Relaxed structures from a DFT study of a free-standing (001) film of 6 cation layers cut from monoclinic (P21/c) Hf0.5Zr0.5O2; Hf and Zr in alternate planes, with 1 × (O replaced by 2 F) on each face per 27 Å² cell

They can include metastable forms, forms that only their symmetry keeps from distorting, and reference structures, such as a clean host or a free molecule. Many lattices were held, and may come from another functional. Learned potentials proposed many of the starting structures, and made any amorphous part.

A film (4 F, 6 Hf, 22 O and 6 Zr atoms), relaxed in r2SCAN+rVV10:
38
Lattice="5.1087 0 0 0 5.2076 0 0 0 29.6" pbc="T T F"
F 3.979 4.051 6.991
F 4.281 1.495 7.17
O 1.311 4.431 7.859
Hf 2.998 0.188 8.186
Zr 0.178 2.951 8.434
O 1.817 1.777 8.717
O 3.641 3.961 9.514
O 4.105 1.264 9.727
O 0.833 3.45 10.418
Hf 2.578 2.397 10.678
Zr 4.794 5.012 11.123
O 1.431 0.855 11.368
O 3.2 3.87 12.096
O 3.705 1.357 12.315
O 0.409 4.393 13.054
Hf 2.159 0.228 13.295
Zr 4.366 2.829 13.721
O 1.002 1.77 13.979
O 2.78 3.957 14.7
O 3.282 1.266 14.912
O 5.09 3.437 15.664
Hf 1.732 2.397 15.9
Zr 3.941 5.003 16.325
O 0.577 0.852 16.585
O 2.357 3.878 17.299
O 2.861 1.364 17.516
O 4.66 4.395 18.274
Hf 1.307 0.214 18.497
Zr 3.518 2.833 18.943
O 0.156 1.765 19.211
O 1.955 3.952 19.89
O 2.425 1.25 20.099
O 4.273 3.439 20.921
Hf 0.825 2.287 21.16
Zr 3.111 5.044 21.462
O 4.758 0.825 21.768
F 1.721 3.731 22.436
F 2.061 1.23 22.609

A film (4 F, 6 Hf, 22 O and 6 Zr atoms), relaxed in r2SCAN+rVV10:
38
Lattice="5.1087 0 0 0 5.2076 0 0 0 29.6" pbc="T T F"
F 3.995 4.062 6.987
F 4.291 1.504 7.17
O 1.329 4.432 7.843
Hf 3.01 0.195 8.184
Zr 0.191 2.962 8.428
O 1.823 1.778 8.719
O 3.653 3.968 9.509
O 4.114 1.272 9.73
O 0.851 3.469 10.404
Hf 2.587 2.403 10.676
Zr 4.803 5.017 11.122
O 1.431 0.877 11.379
O 3.21 3.876 12.093
O 3.711 1.359 12.322
O 0.429 4.379 13.036
Hf 2.165 0.235 13.298
Zr 4.373 2.837 13.722
O 0.992 1.751 14.003
O 2.787 3.961 14.699
O 3.282 1.276 14.926
O 0.006 3.479 15.639
Hf 1.734 2.406 15.909
Zr 3.938 5 16.335
O 0.545 0.908 16.638
O 2.363 3.885 17.301
O 2.854 1.362 17.538
O 4.694 4.336 18.245
Hf 1.292 0.238 18.513
Zr 3.542 2.814 18.961
O 0.088 1.683 19.313
O 1.93 3.918 19.877
O 2.393 1.248 20.137
O 4.298 3.521 20.918
Hf 0.909 2.439 21.223
Zr 2.953 4.945 21.515
F 4.668 0.976 21.951
O 1.698 3.808 22.417
F 1.994 1.261 22.613

A film (4 F, 6 Hf, 22 O and 6 Zr atoms), relaxed in r2SCAN+rVV10:
38
Lattice="5.1087 0 0 0 5.2076 0 0 0 29.6" pbc="T T F"
F 4.09 4.043 6.985
O 4.345 1.453 7.19
F 1.45 4.302 7.651
Hf 3.123 0.273 8.134
Zr 0.068 2.783 8.351
O 1.782 1.69 8.71
O 3.659 3.953 9.464
O 4.119 1.289 9.731
O 0.889 3.528 10.306
Hf 2.547 2.41 10.651
Zr 4.802 4.978 11.099
O 1.387 0.911 11.389
O 3.198 3.866 12.065
O 3.689 1.343 12.307
O 0.432 4.329 12.994
Hf 2.151 0.226 13.279
Zr 4.352 2.812 13.706
O 0.964 1.719 14.002
O 2.77 3.941 14.68
O 3.264 1.256 14.91
O 5.091 3.452 15.633
Hf 1.713 2.381 15.896
Zr 3.923 4.989 16.319
O 0.543 0.863 16.605
O 2.34 3.868 17.289
O 2.84 1.35 17.518
O 4.652 4.361 18.259
Hf 1.287 0.201 18.497
Zr 3.498 2.818 18.944
O 0.123 1.732 19.23
O 1.937 3.935 19.887
O 2.401 1.236 20.105
O 4.258 3.434 20.919
Hf 0.798 2.266 21.168
Zr 3.087 5.029 21.466
O 4.725 0.819 21.792
F 1.701 3.713 22.436
F 2.032 1.209 22.615
